Relaxed surfaces of Ta17Se3S4 (C2/m)

Miller indices refer to the conventional cell with roughly a = 50.1 Å, b = 3.3 Å, c = 13.8 Å, beta = 132.6°. A slab's termination, or an adsorbate's site, needn't be the most stable one. Unless it was free, the lattice is the bulk crystal's, which may come from another functional.

A (11 1 -3) slab (40 S, 30 Se and 170 Ta atoms), relaxed in r2SCAN+rVV10 with the first 118 atoms held:
240
Lattice="17.0442 0 0 -7.4214 19.1125 0 0 0 29.6798" pbc="T T F"
S 6.975 7.093 11.804
Ta 1.597 7.532 11.915
Ta -1.216 7.599 11.917
Ta 12.931 7.61 11.872
Se 10.292 7.924 11.94
Ta -0.699 16.992 11.936
Ta 2.156 17.114 11.914
Se -3.508 17.195 11.906
Ta 4.991 17.163 11.897
Ta 7.83 17.217 11.881
Ta 4.494 7.538 11.955
Ta 14.216 0.739 12.531
Se 3.224 9.807 12.527
Ta -2.312 10.131 12.55
Ta 9.023 10.193 12.512
Se -0.02 0.536 12.561
Ta 5.687 0.514 12.586
Ta 8.525 0.568 12.57
Ta 11.36 0.617 12.553
Ta 0.585 10.12 12.595
Ta 11.919 10.199 12.552
Ta 2.957 0.421 12.694
S 6.541 10.638 12.663
S 12.859 2.78 13.099
Ta 1.666 2.994 13.169
Ta 4.58 3.073 13.203
Ta 7.438 3.115 13.204
Ta 10.358 3.257 13.226
Se -0.676 12.389 13.173
Ta 5.146 12.709 13.193
Ta 10.842 12.738 13.197
Ta -3.304 12.75 13.236
Ta 8.04 12.801 13.208
S -0.796 3.639 13.281
S 2.648 13.154 13.332
S 8.921 5.268 13.742
Ta -2.17 5.671 13.838
S -4.678 14.782 13.793
Ta 1.212 15.165 13.847
Ta 3.53 5.621 13.865
Ta 0.728 5.684 13.877
Ta 6.424 5.712 13.88
Se 12.246 6.033 13.9
Ta 4.132 15.307 13.869
Ta 6.989 15.349 13.871
Ta 9.904 15.427 13.905
S -1.29 15.641 13.974
S 5.028 7.784 14.411
Ta 8.612 18.001 14.38
Ta -0.35 8.223 14.521
Ta -3.163 8.29 14.524
Ta 10.984 8.301 14.479
Se 8.345 8.615 14.546
Ta -2.646 17.683 14.542
Ta 0.209 17.805 14.521
Se -5.455 17.886 14.512
Ta 3.045 17.854 14.504
Ta 5.883 17.908 14.488
Ta 2.547 8.229 14.561
Ta 12.269 1.43 15.138
Se 1.278 10.498 15.134
Ta 7.076 10.884 15.119
Ta 3.74 1.205 15.192
Se 15.077 1.226 15.168
Ta 6.578 1.259 15.176
Ta 9.414 1.308 15.159
Ta -1.361 10.811 15.201
Ta 12.786 10.822 15.156
Ta 9.973 10.89 15.159
Ta 1.01 1.112 15.3
S 4.595 11.329 15.269
S 10.913 3.471 15.705
Ta -0.281 3.685 15.775
Ta 2.633 3.764 15.809
Ta 5.491 3.805 15.811
Ta 8.411 3.948 15.833
Se -2.623 13.08 15.779
Ta 3.199 13.4 15.799
Ta 8.895 13.429 15.803
Ta 11.793 13.441 15.842
Ta 6.093 13.492 15.815
S 14.301 4.33 15.887
S 0.702 13.844 15.938
S 6.974 5.959 16.348
Ta 12.927 6.362 16.444
S 10.419 15.473 16.399
Ta 1.583 6.312 16.471
Ta -1.219 6.375 16.483
Ta 4.477 6.403 16.487
Se 10.299 6.723 16.507
Ta -0.735 15.856 16.454
Ta 2.185 15.998 16.475
Ta 5.043 16.039 16.477
Ta 7.957 16.118 16.511
S -3.237 16.332 16.581
S 3.081 8.475 17.017
Ta 6.666 18.692 16.986
Ta -2.297 8.913 17.127
Ta 9.037 8.992 17.085
Ta 11.934 8.981 17.13
Ta -4.593 18.374 17.148
Ta -1.737 18.496 17.127
Ta 1.098 18.545 17.11
Ta 3.936 18.599 17.094
Se 9.643 18.577 17.119
Ta 0.6 8.92 17.168
Se 6.399 9.306 17.153
Ta 10.322 2.12 17.744
Se -0.669 11.188 17.74
Ta 5.129 11.575 17.725
Ta 1.793 1.895 17.799
Ta 4.631 1.95 17.782
Se 13.131 1.917 17.774
Ta 7.467 1.998 17.766
Ta -3.308 11.502 17.808
Ta 10.839 11.513 17.763
Ta 8.026 11.581 17.765
S 2.648 12.02 17.876
S 10.601 9.87 7.335
S 3.103 2.637 7.851
S 6.735 12.182 7.978
Ta 12.125 11.549 8.163
Ta 9.121 11.576 8.221
Se -0.734 5.027 8.329
S 2.83 14.569 8.586
Ta 8.136 14.135 8.723
Ta 1.707 4.313 8.785
Ta -3.458 13.851 8.798
Ta 10.943 14.038 8.767
Ta 4.749 4.08 8.867
Ta 5.23 13.954 8.855
Se -1.299 16.856 9.114
Se 12.434 7.456 9.183
Ta 9.886 16.531 9.323
Ta 4.174 16.556 9.32
Ta 3.54 6.597 9.365
Ta 0.797 6.925 9.387
Ta -2.068 6.991 9.446
Ta -4.277 16.431 9.37
Ta 6.988 16.512 9.402
Se -5.524 18.734 9.415
Ta 6.262 6.413 9.501
Se 5.003 8.824 9.5
Ta 1.331 16.343 9.491
Ta 11.011 9.517 9.871
Ta -3.179 9.631 9.948
Ta 5.794 18.963 9.916
Ta -0.415 9.342 9.972
Ta 0.222 18.952 9.986
Ta 3.013 18.963 10.046
Ta 2.492 9.257 10.069
S 8.476 9.993 10.058
Se 1.102 11.493 10.096
Ta -2.643 18.96 10.138
Ta 8.712 19.009 10.082
S 14.598 1.91 10.198
Ta 9.296 2.298 10.546
Ta 3.549 2.304 10.578
Ta 6.477 2.349 10.605
Ta 7.075 12.034 10.591
Ta 10.001 12.151 10.644
Ta 12.2 2.421 10.745
S 1.025 2.865 10.656
Ta -1.434 11.968 10.68
Ta -4.262 12.067 10.703
S 4.578 12.436 10.716
S 10.651 4.375 10.838
Ta -0.28 4.973 11.155
S -2.681 14.057 11.158
Ta 3.164 14.478 11.227
Ta 2.632 4.912 11.301
Ta 8.257 4.904 11.321
Se 14.131 5.284 11.268
Ta 6.083 14.635 11.279
Ta 8.968 14.699 11.32
Ta 5.434 4.871 11.368
Ta -5.146 14.768 11.352
S 0.663 14.907 11.384
Ta -6.402 17.398 11.724
Ta 16.025 1.715 17.956
S 8.96 4.205 18.296
Ta 14.769 4.345 18.328
Ta 4.189 14.241 18.312
Ta 0.654 4.414 18.36
Ta 3.539 4.477 18.401
Se -4.508 13.828 18.411
Ta 1.366 14.208 18.359
Ta 6.991 14.2 18.379
Ta 6.459 4.635 18.453
S 12.304 5.055 18.522
Ta 9.903 14.139 18.525
S -1.028 14.738 18.842
Ta -2.577 16.691 18.935
S 5.045 6.677 18.964
Ta -0.378 6.962 19.036
Ta 13.885 7.045 18.977
Ta 11.056 7.145 19
S 8.598 16.248 19.024
Ta 2.548 7.079 19.088
Ta 0.327 16.815 19.134
Ta 3.146 16.763 19.074
Ta 6.074 16.808 19.101
Ta 12.265 0.152 19.542
S -4.975 17.202 19.482
Ta 0.911 0.104 19.598
Ta 6.609 0.149 19.633
Se 8.521 7.62 19.584
S 1.146 9.119 19.622
Ta 7.131 9.856 19.611
Ta 9.401 0.161 19.694
Ta 12.802 9.481 19.732
Ta 10.038 9.77 19.707
Ta 3.829 0.15 19.763
Ta -1.388 9.596 19.809
Ta 8.292 2.769 20.188
Se 4.62 10.289 20.18
Ta 11.69 12.121 20.234
Ta 3.36 12.699 20.179
Se 15.147 0.379 20.265
Ta 2.635 2.6 20.278
Ta 13.9 2.682 20.31
Ta 8.826 12.188 20.293
Ta 6.083 12.515 20.315
Ta -0.263 2.582 20.357
Ta 5.448 2.556 20.359
Se -2.811 11.656 20.496
Se 10.922 2.257 20.566
Ta 4.393 5.158 20.825
Ta 4.874 15.032 20.813
Ta -1.321 5.075 20.913
Ta 13.081 5.261 20.882
Ta 7.916 14.8 20.895
Ta 1.487 4.978 20.957
S 6.792 4.544 21.094
Se 10.356 14.086 21.35
Ta 0.501 7.537 21.459
Ta -2.502 7.563 21.517
S 2.887 6.93 21.702
S 6.52 16.475 21.829
S -0.979 9.242 22.344

A (11-1) slab (32 S, 24 Se and 136 Ta atoms), relaxed in r2SCAN+rVV10 with the first 70 atoms held:
192
Lattice="14.2135 0 0 -2.6742 18.624 0 0 0 27.9759" pbc="T T F"
Ta 0.094 5.26 11.714
Ta 2.231 14.509 11.687
Ta 9.542 14.74 11.766
S 9.195 2.613 11.861
Ta 2.38 2.858 11.963
Ta 4.614 12.249 11.977
Ta 11.807 12.274 12.002
Ta 4.776 0.544 12.249
Se 11.855 0.516 12.239
Ta 6.929 9.938 12.245
Ta -0.076 9.845 12.257
Ta 2.276 7.46 12.524
Ta 9.281 7.553 12.511
Ta 4.429 16.854 12.519
Se 11.563 16.882 12.529
Ta 4.59 5.149 12.791
Ta 11.611 5.124 12.767
Ta 6.825 14.54 12.806
S 0.01 14.785 12.908
Ta -0.337 2.658 13.002
Ta 6.974 2.888 13.081
Ta 9.11 12.138 13.054
S 2.398 12.491 13.195
Ta 2.15 0.352 13.312
Ta 9.265 0.581 13.343
Ta 11.442 9.733 13.313
S 4.732 10.177 13.466
Ta -0.42 7.33 13.578
Ta 1.807 16.667 13.583
Ta 8.771 16.895 13.578
Se 6.895 7.693 13.674
S 10.938 13.892 13.721
Ta 1.899 4.931 13.834
Se 9.237 5.31 13.939
Ta 4.177 14.365 13.865
Se -0.811 11.679 14.037
Ta 4.25 2.624 14.111
Ta 6.528 12.058 14.141
S 11.702 3.098 14.255
Se 1.532 9.296 14.302
Ta 13.869 0.095 14.398
Ta 6.619 0.323 14.393
Ta 8.846 9.659 14.398
S 3.695 6.812 14.51
Ta -0.839 16.408 14.633
Ta 11.199 7.257 14.663
Ta 6.276 16.638 14.664
S 6.029 4.499 14.781
Ta -0.684 4.851 14.922
Ta 1.453 14.101 14.895
Ta 8.764 14.332 14.974
S 8.417 2.204 15.068
Ta 1.602 2.449 15.17
Ta 3.836 11.84 15.185
Ta 11.029 11.866 15.209
Se 11.077 0.107 15.447
Ta 3.997 0.135 15.457
Ta -0.854 9.436 15.465
Ta 6.151 9.53 15.452
Ta 1.498 7.051 15.731
Ta 8.503 7.145 15.719
Ta 3.651 16.445 15.727
Se 10.785 16.473 15.737
Ta 3.812 4.741 15.999
Ta 10.833 4.715 15.974
Ta 6.047 14.131 16.013
S -0.769 14.377 16.115
Ta 13.098 2.249 16.21
Ta 6.196 2.48 16.289
Ta 8.332 11.73 16.262
Se 1.243 8.287 7.181
Se 11.002 6.599 7.397
Ta 5.852 15.115 7.585
S 13.539 4.137 7.833
Ta 8.143 12.949 7.891
Ta 8.317 0.9 8.096
S 3.391 5.496 8.074
Ta 10.287 10.575 8.095
Ta 1.361 1.016 8.217
S 7.206 5.086 8.25
Ta 13.017 7.979 8.325
Ta 7.668 17.231 8.33
S 9.701 2.864 8.432
Ta 0.894 5.887 8.45
Ta 0.937 17.499 8.471
Ta 3.277 15.071 8.641
Ta 12.296 12.343 8.816
Ta 5.515 12.762 8.808
Ta 10.065 15.043 8.759
Ta 3.112 3.164 8.871
Se 12.915 1.038 8.955
Ta 0.463 10.035 9.03
Ta 5.656 0.921 9.114
Ta 7.793 10.458 9.053
Se -1.709 17.244 9.245
Ta 2.812 7.664 9.338
Ta 10.07 8.079 9.255
Ta 5.186 17.177 9.386
Ta 12.341 5.539 9.454
Ta 5.316 5.387 9.612
S 0.915 15.213 9.581
Ta 7.571 14.919 9.719
Ta 0.442 3.065 9.794
Ta 7.686 3.27 9.805
S 3.218 12.895 9.875
Ta 10.103 0.992 10.004
Ta 9.854 12.529 9.954
Ta 12.167 10.07 10.139
Ta 2.965 0.767 10.209
S 5.528 10.617 10.182
Ta 9.549 17.382 10.156
Se 7.679 8.133 10.329
S 11.749 14.26 10.415
Ta 2.612 17.089 10.445
Ta 0.337 7.71 10.488
Ta 2.63 5.298 10.658
Se 9.999 5.738 10.676
Se -0.062 12.043 10.673
Ta 4.958 14.754 10.702
Ta 5.037 3.01 10.888
Se 2.297 9.68 10.946
S 12.448 3.557 11.042
Ta 7.28 12.451 10.966
Ta 0.258 0.434 11.134
Ta 7.429 0.716 11.17
S 4.477 7.183 11.165
Ta 9.59 10.057 11.217
Ta 11.934 7.64 11.44
Ta -0.136 16.761 11.374
Ta 7.087 17.088 11.472
S 6.795 4.878 11.595
S 1.632 12.111 16.381
Ta 10.706 9.349 16.536
Ta -1.335 18.525 16.504
Ta 8.563 0.228 16.602
Ta 13.05 6.933 16.759
S 3.95 9.806 16.811
Ta 0.997 16.273 16.805
Ta 8.169 16.555 16.842
S 10.192 13.432 16.934
Ta 1.147 4.539 17.01
Se 6.129 7.309 17.03
Ta 3.39 13.979 17.088
Ta 3.469 2.235 17.274
Se 8.488 4.947 17.303
Se -1.573 11.251 17.3
Ta 5.797 11.691 17.318
Ta 8.089 9.279 17.488
Ta 3.14 18.525 17.531
S 10.891 2.729 17.561
Se 0.748 8.857 17.647
S 2.899 6.373 17.794
Ta 10.473 6.919 17.836
Ta 5.461 16.223 17.767
Ta 10.417 18.231 17.82
Ta 12.786 4.46 18.022
Ta -1.676 15.998 17.972
S 5.208 4.094 18.101
Ta 0.741 13.72 18.171
Ta 7.985 13.924 18.182
Ta 0.856 2.07 18.257
S 7.511 1.777 18.395
Ta 3.111 11.603 18.364
Ta 10.3 11.45 18.522
Ta 5.615 9.326 18.638
Ta 0.566 18.436 18.59
Ta 12.57 8.91 18.721
Se 7.462 18.369 18.731
Ta 0.633 6.531 18.923
Ta 7.964 6.954 18.946
Ta 2.77 16.069 18.862
Se 9.725 15.951 19.021
Ta 5.315 13.825 19.105
Ta 12.575 1.946 19.217
Ta 2.911 4.227 19.168
Ta 10.344 4.647 19.16
Ta 5.149 1.918 19.334
Ta 7.533 11.102 19.526
S -1.274 14.125 19.544
Ta 4.815 18.114 19.505
Ta -1.916 18.383 19.646
Ta 9.623 9.01 19.65
S 1.221 11.903 19.726
Ta 7.066 15.974 19.759
Ta 12.353 6.414 19.881
S 5.036 11.494 19.902
Ta 0.109 16.089 19.88
Ta 0.283 4.04 20.085
S 9.101 12.852 20.143
Ta 2.574 1.875 20.391
Se 11.638 10.39 20.579
Se 7.183 8.703 20.795

A (71-1) slab (32 S, 24 Se and 136 Ta atoms), relaxed in r2SCAN+rVV10:
192
Lattice="14.2135 0 0 -5.0087 19.8816 0 0 0 26.8068" pbc="T T F"
Se 11.233 8.172 7.194
S -2.054 12.691 7.404
S 4.057 11.689 7.594
Ta 5.895 13.212 7.646
Se -2.721 16.379 7.63
Ta 1.926 5.65 7.719
Ta 6.806 18.035 7.761
S 10.787 0.501 7.916
Ta 10.852 10.728 7.972
Ta 6.335 2.854 8.189
Ta 0.12 3.715 8.174
Ta 5.039 15.748 8.161
Ta -0.333 17.826 8.164
Ta 8.895 8.786 8.337
Se 11.673 4.456 8.532
S 5.618 5.31 8.468
Ta 1.402 8.246 8.452
Ta 4.374 0.69 8.648
Ta -0.618 6.296 8.584
Ta 10.309 13.759 8.597
Ta 4.345 18.397 8.623
Se 0.628 10.771 8.673
Ta 3.032 13.615 8.741
Ta 9.107 16.43 8.665
Ta 8.224 11.536 8.802
S 6.565 9.586 8.928
Ta 3.894 3.454 9.021
Se 8.998 19.188 8.956
Ta 2.367 16.34 9.185
Ta 8.903 1.335 9.291
Ta -1.324 8.966 9.251
Ta -2.7 18.44 9.32
S 0.774 14.38 9.419
Ta 7.66 14.101 9.501
Ta 3.701 6.403 9.606
Ta 10.867 6.752 9.581
Ta 1.83 1.332 9.726
Ta -1.546 11.796 9.749
Ta 1.789 18.973 9.735
S 8.118 3.645 9.807
Ta 5.371 11.613 9.773
Ta 6.816 16.728 10.039
S -0.313 2.44 10.22
Ta 1.589 4.241 10.182
Se 3.208 8.964 10.198
Ta 6.541 19.566 10.277
Se 8.469 7.29 10.407
Ta 10.407 9.449 10.366
Ta -0.254 16.487 10.372
Ta 6.322 1.749 10.471
Ta 4.892 14.353 10.511
S -2.435 14.08 10.559
Ta 1.121 6.972 10.691
Ta -1.136 4.648 10.934
Ta 6.058 4.587 10.904
Ta 9.951 12.147 10.868
S 3.138 12.374 10.862
Ta -0.729 19.294 11.028
S 10.597 1.939 11.052
Ta 4.268 17.074 11.102
Ta 0.817 9.787 11.192
Ta 7.692 9.755 11.204
Ta 9.527 14.999 11.356
Ta 8.893 17.793 11.376
Ta 3.78 2.178 11.548
Se -2.645 17.22 11.522
S 5.246 6.892 11.586
Ta -1.519 7.422 11.611
Ta 2.098 14.59 11.637
Ta 3.832 19.831 11.59
Se 10.705 5.31 11.794
Ta 7.297 12.509 11.814
Se 0.037 12.229 11.859
Ta 3.436 4.966 12.03
S 5.499 10.541 12.138
Se 13.259 0.304 12.239
Ta 8.478 2.818 12.174
Ta -1.916 10.142 12.228
Ta 1.707 17.432 12.189
Ta -3.32 19.677 12.344
Ta 6.832 15.223 12.42
Ta 1.119 2.52 12.549
Ta 3.081 7.78 12.619
Ta 9.984 7.75 12.634
S -0.014 15.472 12.697
Ta 6.269 0.314 12.815
Ta -2.34 12.904 12.841
Ta 6.301 18.006 12.826
S 7.573 5.073 12.878
Ta 4.554 12.763 12.886
Ta 0.844 5.431 13.006
S 13.224 3.606 13.221
Ta 9.629 10.545 13.22
Ta 5.804 3.101 13.347
Se 2.36 10.232 13.291
Ta 10.874 0.924 13.357
Ta -0.891 17.763 13.449
Se 7.623 8.455 13.516
Ta 4.179 15.585 13.46
Ta 0.354 8.142 13.587
S -3.241 15.08 13.585
Ta 9.139 13.255 13.801
Ta 5.428 5.924 13.921
S 2.41 13.614 13.929
Ta 3.682 0.681 13.98
Ta 12.323 5.783 13.966
Ta 3.714 18.373 13.992
S 9.997 3.215 14.11
Ta -0.002 10.937 14.173
Ta 6.902 10.907 14.188
Ta 8.864 16.167 14.258
Ta 3.151 3.464 14.387
Ta 8.294 18.892 14.463
Ta 8.276 1.255 14.617
Ta 11.898 8.545 14.579
Ta 1.505 15.869 14.633
Se -3.276 18.383 14.568
S 4.484 8.146 14.669
Ta 6.547 13.721 14.777
Se 9.946 6.458 14.947
Ta 2.686 6.178 14.992
Se -0.722 13.377 15.012
Ta 7.885 4.097 15.17
Ta -2.711 11.265 15.196
S 4.737 11.795 15.221
Ta 1.143 18.738 15.216
Se 12.628 1.467 15.285
Ta 6.203 16.509 15.258
Ta 1.09 0.894 15.431
Ta 0.456 3.688 15.451
Ta 2.291 8.932 15.603
Ta 9.166 8.899 15.615
Ta 5.715 1.613 15.705
S -0.614 16.748 15.754
Ta 5.704 19.274 15.778
S 6.845 6.313 15.945
Ta 0.032 6.54 15.939
Ta -3.094 14.039 15.873
Ta 3.924 14.1 15.903
Ta 8.861 11.715 16.116
S 12.418 4.606 16.248
Ta 5.091 4.334 16.296
Ta 3.661 16.937 16.336
Ta 10.237 2.2 16.435
Ta -0.424 9.238 16.441
Se 1.514 11.397 16.4
Ta -1.567 19.003 16.53
Se 6.775 9.723 16.609
Ta 8.394 14.446 16.625
S -3.917 16.247 16.587
Ta 3.167 1.959 16.767
Ta 4.612 7.074 17.034
S 1.865 15.042 17
Ta 11.529 6.891 17.057
Ta 8.153 17.355 17.081
Ta 3.185 19.596 17.072
Ta -0.884 11.935 17.225
Ta 6.282 12.284 17.201
Ta 2.323 4.586 17.306
S 9.209 4.307 17.388
Ta 12.682 0.247 17.487
Ta 1.08 17.352 17.516
Ta 7.616 2.347 17.621
Ta 11.307 9.721 17.556
Ta 6.089 15.232 17.786
S 3.418 9.101 17.879
Se -4.024 19.381 17.851
Ta 1.759 7.151 18.005
Ta 0.876 2.257 18.142
Ta 6.951 5.071 18.066
Se 9.355 7.916 18.133
Ta 5.638 0.29 18.184
Ta -0.326 4.928 18.209
Ta 10.601 12.391 18.222
Ta 5.609 17.997 18.159
S 4.365 13.376 18.339
Se -1.69 14.231 18.275
Ta 8.58 10.44 18.355
Ta 1.088 9.901 18.469
Ta 10.316 0.861 18.643
Ta 4.944 2.939 18.646
Ta 9.862 14.972 18.633
Ta 3.648 15.833 18.618
Ta -0.869 7.959 18.835
S -0.804 18.186 18.891
Ta 3.177 0.652 19.046
Ta 8.057 13.036 19.087
Se 12.704 2.308 19.176
Ta 4.087 5.475 19.16
S 5.926 6.998 19.213
S 12.037 5.996 19.403
Se -1.25 10.514 19.613

A (91-2) slab (32 S, 24 Se and 136 Ta atoms), relaxed in r2SCAN+rVV10 with the first 72 atoms held:
192
Lattice="15.3364 0 0 -6.4449 19.4635 0 0 0 26.1452" pbc="T T F"
Ta 2.933 1.856 10.956
Ta 11.804 9.379 11.016
Ta 5.187 16.668 11.077
Ta 5.005 4.41 11.16
Ta -1.509 11.86 11.22
Ta 7.19 19.283 11.226
S 6.67 6.514 11.307
S 0.558 2.641 11.436
S 0.73 14.672 11.423
Ta 8.946 9.531 11.461
Ta 2.251 4.629 11.635
Ta 2.396 16.777 11.57
Ta 10.967 12.006 11.665
Ta 4.378 19.321 11.731
Ta 4.273 7.103 11.84
S 12.488 1.962 11.878
S -2.675 13.993 11.865
S 6.549 10.12 11.994
Ta -0.609 4.774 12.081
Ta 8.214 12.224 12.141
Ta -0.417 16.814 12.075
Ta 1.587 19.43 12.224
Ta 1.414 7.255 12.284
Ta 10.286 14.779 12.344
Ta 10.069 2.583 12.39
Se 3.223 9.468 12.468
Se -3.177 17.171 12.501
Se 12.167 5.283 12.558
Ta 5.358 12.292 12.614
Ta 5.238 0.071 12.717
Ta -1.352 7.479 12.752
Ta 7.407 14.859 12.802
Ta 7.184 2.601 12.865
Ta 9.211 17.442 12.861
S 8.833 4.696 13.006
Ta 0.651 9.93 12.955
S 2.943 12.881 13.139
Ta 11.126 7.647 13.191
Ta 2.565 0.135 13.285
Ta 4.369 2.718 13.343
Ta 4.592 14.976 13.28
Ta -2.208 10.099 13.393
Ta 6.538 17.507 13.428
Ta 6.418 5.285 13.531
Se 14.953 0.407 13.644
Se -0.391 12.294 13.587
Se 8.553 8.11 13.677
Ta 1.491 2.799 13.801
Ta 1.707 14.995 13.755
Ta 10.362 10.322 13.861
Ta 3.744 17.611 13.921
Ta 3.562 5.353 14.004
Ta 12.193 0.763 14.07
Ta -2.951 12.803 14.064
S 5.227 7.457 14.151
S -0.885 3.584 14.28
Ta 7.503 10.474 14.305
S -0.712 15.615 14.267
Ta 0.954 17.72 14.414
Ta 0.809 5.572 14.48
Ta 9.525 12.949 14.51
Ta 9.38 0.801 14.575
S 11.046 2.905 14.722
Ta 2.83 8.046 14.685
S -4.118 14.936 14.71
S 5.106 11.063 14.838
Ta 13.285 5.717 14.925
Ta -1.859 17.757 14.92
Ta 6.771 13.167 14.985
Ta 6.589 0.91 15.068
Ta -0.028 8.198 15.129
Ta 8.843 15.722 15.189
S 5.938 11.457 7.296
Se 11.681 6.571 7.631
Se 2.16 10.281 7.561
Ta -0.987 5.968 7.736
Ta 7.574 13.141 7.825
Ta -0.919 17.928 7.803
Se -3.601 18.16 7.796
Ta 7.278 0.73 7.876
Ta 0.803 8.131 7.885
Ta 9.343 15.523 7.92
Ta 9.061 3.042 8.057
S 7.937 5.311 8.206
Ta -1.919 8.494 8.248
Ta 4.385 0.901 8.279
S 2.045 2.04 8.288
Ta 6.416 3.272 8.342
Ta 4.64 13.27 8.274
Ta 6.66 15.725 8.329
S 2.31 14.031 8.403
Ta -0.14 10.877 8.543
Ta 8.6 18.151 8.577
S -1.435 12.94 8.695
Ta 3.916 15.952 8.701
S 13.689 0.831 8.823
Ta 3.762 3.7 8.849
Ta 10.564 8.679 8.758
Ta -2.977 11.005 8.867
Ta 5.776 18.271 8.884
S 8.223 9.4 9.02
Ta 5.69 5.909 9.09
Ta 9.691 11.482 9.25
Ta 0.869 3.946 9.284
Ta 1.13 16.057 9.304
Ta 3.006 18.514 9.325
Ta 2.735 6.255 9.365
Se 4.586 8.261 9.398
Ta 11.382 1.489 9.62
Se 13.634 4.336 9.647
Ta -3.643 13.803 9.584
Ta 6.833 11.334 9.712
Se -1.628 16.244 9.701
Ta -4.635 16.514 9.849
Ta 0.083 6.554 10.011
Ta 0.216 18.621 9.991
Ta 8.57 1.616 10.129
S 10.261 3.684 10.131
Ta 2.172 9.016 10.052
Ta 8.874 13.963 10.062
Ta 12.551 6.676 10.297
S 4.376 11.921 10.321
Ta -2.643 18.617 10.377
Ta 6.021 14.043 10.455
Ta 5.769 1.762 10.56
Ta -0.711 9.181 10.594
Ta 7.96 16.564 10.613
Ta 7.911 4.404 10.666
Se 9.97 7.108 10.804
Se 1.097 11.417 10.757
Se -5.316 18.988 10.776
Ta 3.113 14.049 10.925
Ta 8.663 3.528 15.22
Se 1.806 10.469 15.341
Se 10.679 6.16 15.389
Se -4.689 18.052 15.369
Ta 3.817 1.013 15.532
Ta 3.866 13.174 15.479
Ta 12.487 8.397 15.551
Ta 6.007 15.815 15.585
Ta 5.755 3.535 15.691
S 7.4 5.657 15.824
Ta -0.775 10.901 15.848
Ta 7.974 18.424 15.768
S 1.516 13.894 16.015
Ta 3.206 15.961 16.016
Ta 2.902 3.614 16.083
Ta 9.604 8.561 16.093
Ta -3.643 11.023 16.135
Ta 5.116 18.42 16.154
Ta 1.075 1.063 16.296
Se 13.405 1.333 16.444
Ta 4.943 6.244 16.434
Se -1.857 13.241 16.498
Ta 0.394 16.088 16.525
Ta 0.083 3.775 16.561
Se 7.191 9.316 16.747
Ta 10.646 1.52 16.841
Ta 9.042 11.323 16.78
Ta 2.325 18.527 16.82
Ta 2.085 6.095 16.896
Ta -4.429 13.631 16.862
S 3.553 8.178 17.125
Ta 6.086 11.668 17.056
Ta -0.583 6.573 17.278
Ta 8.014 13.878 17.296
S -1.913 16.747 17.322
Ta -0.445 18.77 17.261
Ta 7.86 1.626 17.444
S 13.211 4.638 17.45
Ta 1.212 8.898 17.387
Ta 11.916 6.701 17.602
Ta -3.269 18.89 17.568
S 9.466 3.546 17.742
Ta 5.116 1.852 17.816
Ta 5.36 14.306 17.803
Ta 7.136 4.307 17.871
Ta -1.641 9.083 17.898
S 3.839 12.266 17.939
S 9.731 15.537 17.857
Ta 7.392 16.677 17.866
Ta 2.715 14.536 18.088
Ta 2.433 2.054 18.225
Ta 4.202 4.436 18.32
Ta 10.973 9.446 18.26
Ta 4.498 16.848 18.269
Se 8.932 18.881 18.349
Ta 6.25 19.113 18.342
Ta -2.573 11.61 18.409
Se 0.096 11.006 18.514
Se 9.617 7.297 18.584
S 5.838 6.12 18.85
